Relaxed structures: Al0.1875Ga0.8125N/In0.1875Al0.6875Ga0.125N on Al0.1875Ga0.8125N(0001)

Each layer is strained to the substrate's lattice, and an alloy is one quasirandom cell.

Bulk In0.1875Al0.6875Ga0.125N, strained in its (0001) plane (11 Al, 2 Ga, 3 In and 16 N atoms), relaxed in r2SCAN+rVV10:
32
Lattice="6.334 0 0 -3.167 5.4854 0 0 0 10.3442" pbc="T T T"
N 0.139 3.589 0.549
N 1.568 1.056 0.611
N 3.03 3.608 0.606
N 4.758 0.899 0.668
Al 3.167 1.846 1.225
Al -0.007 1.852 1.235
In -1.567 4.554 1.269
Al 1.574 4.558 1.274
N -0.118 1.924 3.119
N 3.286 1.907 3.14
N 1.571 4.566 3.209
N -1.569 4.433 3.368
Al 4.768 0.926 3.777
Al 3.159 3.659 3.838
In 1.569 0.953 3.901
Al 0.01 3.639 3.886
N 4.897 0.884 5.686
N 3.159 3.749 5.722
N 0.012 3.597 5.821
N 1.47 0.878 6.006
Ga 1.595 4.584 6.442
Al -0.022 1.816 6.506
In 3.229 1.83 6.53
Ga -1.592 4.536 6.505
N -0.037 1.823 8.421
N 1.582 4.585 8.426
N -1.597 4.556 8.508
N 3.175 1.824 8.639
Al 0.016 3.644 9.02
Al 1.554 0.929 9.062
Al 4.758 0.9 9.108
Al 3.134 3.662 9.085

A superlattice of the two layers (23 Al, 20 Ga, 5 In and 48 N atoms), relaxed in r2SCAN:
96
Lattice="6.334 0 0 -3.167 5.4854 0 0 0 30.9558" pbc="T T T"
N 4.74 0.951 0.586
N 0.006 3.591 0.608
N 3.143 3.587 0.594
N 1.578 0.943 0.845
Ga 1.579 4.564 1.24
Al -0.027 1.82 1.285
Al 3.179 1.824 1.293
Ga -1.595 4.524 1.269
N -0.024 1.828 3.166
N 3.178 1.869 3.185
N -1.624 4.531 3.225
N 1.614 4.547 3.205
Ga 1.578 0.913 3.794
Ga 4.744 0.909 3.835
Ga -0.003 3.648 3.833
Al 3.161 3.647 3.827
N 3.161 3.653 5.724
N 1.581 0.913 5.757
N 4.748 0.91 5.782
N 0 3.654 5.782
Ga 0.002 1.823 6.413
Ga 3.161 1.83 6.4
Ga -1.592 4.569 6.398
Ga 1.588 4.565 6.413
N 0.004 1.827 8.366
N 3.166 1.83 8.354
N -1.584 4.575 8.359
N 1.587 4.572 8.37
Ga 1.588 0.916 9.015
Ga 4.75 0.92 9.005
Ga -0.001 3.657 9.004
Ga 3.172 3.655 9.005
N 1.592 0.954 10.983
N 4.753 0.96 10.967
N 0.001 3.623 10.963
N 3.177 3.619 10.955
Al 0.003 1.827 11.558
Al 3.176 1.831 11.569
Ga -1.582 4.575 11.597
Ga 1.593 4.579 11.56
N 0.002 1.826 13.445
N 3.183 1.87 13.464
N 1.63 4.567 13.504
N -1.611 4.56 13.568
Ga 4.758 0.921 14.139
Ga 1.595 0.951 14.13
Ga 0.034 3.649 14.114
Al 3.153 3.646 14.121
N 0.147 3.591 16.043
N 3.044 3.59 16
N 4.76 0.914 16.122
N 1.596 1.071 16.089
Al 0.003 1.853 16.689
Al 3.186 1.856 16.695
In -1.574 4.556 16.703
Al 1.597 4.559 16.703
N -0.108 1.922 18.572
N 3.301 1.915 18.601
N 1.59 4.569 18.648
N -1.561 4.437 18.809
Al 4.78 0.927 19.231
In 1.581 0.954 19.348
Al 0.02 3.643 19.324
Al 3.171 3.667 19.295
N 4.899 0.886 21.138
N 3.163 3.755 21.177
N 0.015 3.601 21.264
N 1.473 0.883 21.455
Ga 1.595 4.586 21.892
Al -0.019 1.822 21.954
In 3.231 1.834 21.98
Ga -1.587 4.541 21.957
N -0.041 1.828 23.87
N 1.575 4.587 23.878
N -1.601 4.559 23.962
N 3.17 1.827 24.091
Al 1.548 0.932 24.513
Al 0.011 3.647 24.479
Al 3.128 3.666 24.534
Al 4.754 0.902 24.556
N 1.556 1.057 26.406
N 0.128 3.591 26.358
N 3.018 3.612 26.396
N 4.75 0.899 26.457
Al -0.02 1.849 27.036
Al 3.159 1.847 27.005
In -1.585 4.556 27.071
Al 1.568 4.563 27.075
N -0.135 1.912 28.926
N 3.28 1.907 28.906
N 1.568 4.572 29.018
N -1.592 4.437 29.175
Al 4.737 0.936 29.597
Al 3.146 3.636 29.648
In 1.577 0.964 29.688
Al -0.002 3.639 29.664

A superlattice of the two layers (19 Al, 24 Ga, 5 In and 48 N atoms), relaxed in r2SCAN:
96
Lattice="6.334 0 0 -3.167 5.4854 0 0 0 30.9558" pbc="T T T"
N -0.044 1.823 0.591
N 1.605 4.545 0.632
N -1.643 4.522 0.657
N 3.151 1.861 0.845
Ga 1.534 0.893 1.283
Ga 4.749 0.892 1.327
Ga -0.016 3.645 1.272
Al 3.144 3.665 1.323
N 1.553 0.904 3.237
N -0.013 3.651 3.23
N 3.146 3.669 3.21
N 4.744 0.902 3.264
Ga 3.146 1.829 3.848
Ga -0.013 1.825 3.887
Ga -1.602 4.565 3.873
Ga 1.568 4.562 3.889
N -0.009 1.827 5.831
N 3.155 1.826 5.804
N -1.592 4.571 5.825
N 1.573 4.57 5.836
Ga 1.578 0.916 6.466
Ga 4.736 0.919 6.465
Ga 3.16 3.649 6.456
Ga -0.011 3.654 6.467
N 1.585 0.953 8.427
N 4.745 0.955 8.427
N -0.004 3.618 8.415
N 3.167 3.613 8.4
Al 0 1.824 9.008
Al 3.164 1.829 9.021
Ga -1.59 4.572 9.025
Ga 1.587 4.571 9.016
N 0.008 1.825 10.894
N 3.169 1.87 10.915
N -1.616 4.555 10.973
N 1.626 4.552 10.958
Ga 1.591 0.922 11.573
Ga 4.754 0.917 11.551
Ga 0.01 3.654 11.551
Al 3.169 3.652 11.559
N 3.169 3.658 13.449
N 1.597 0.919 13.537
N 4.759 0.909 13.495
N 0.02 3.661 13.486
Ga -0.006 1.845 14.129
Ga 3.197 1.847 14.14
Ga -1.573 4.548 14.119
Ga 1.595 4.567 14.149
N -0.108 1.911 16.057
N 3.305 1.903 16.091
N -1.561 4.424 16.054
N 1.59 4.568 16.128
In 1.583 0.905 16.741
Al 4.784 0.919 16.691
Al 0.003 3.65 16.72
Al 3.191 3.673 16.688
N 4.905 0.891 18.574
N 3.193 3.779 18.566
N 0.01 3.617 18.658
N 1.481 0.886 18.848
Al -0.008 1.831 19.348
Ga 1.608 4.587 19.285
In 3.232 1.854 19.366
Ga -1.574 4.555 19.378
N -0.023 1.833 21.259
N 1.592 4.586 21.265
N -1.586 4.565 21.364
N 3.184 1.833 21.474
Al 1.565 0.941 21.903
Al 4.768 0.907 21.936
Al 0.029 3.649 21.864
Al 3.142 3.667 21.927
N 0.148 3.592 23.729
N 4.764 0.903 23.836
N 1.574 1.062 23.789
N 3.036 3.612 23.785
Al 3.175 1.849 24.396
Al -0.003 1.854 24.409
In -1.561 4.559 24.437
Al 1.58 4.564 24.447
N -0.12 1.922 26.288
N 3.291 1.906 26.303
N 1.572 4.568 26.373
N -1.568 4.433 26.531
Al 4.767 0.925 26.948
Al 0.011 3.639 27.045
Al 3.158 3.658 26.994
In 1.574 0.953 27.056
N 4.883 0.878 28.857
N 3.149 3.743 28.869
N 0.01 3.594 28.971
N 1.465 0.875 29.155
Al -0.026 1.816 29.647
Ga -1.6 4.528 29.638
Ga 1.59 4.571 29.599
In 3.215 1.832 29.696
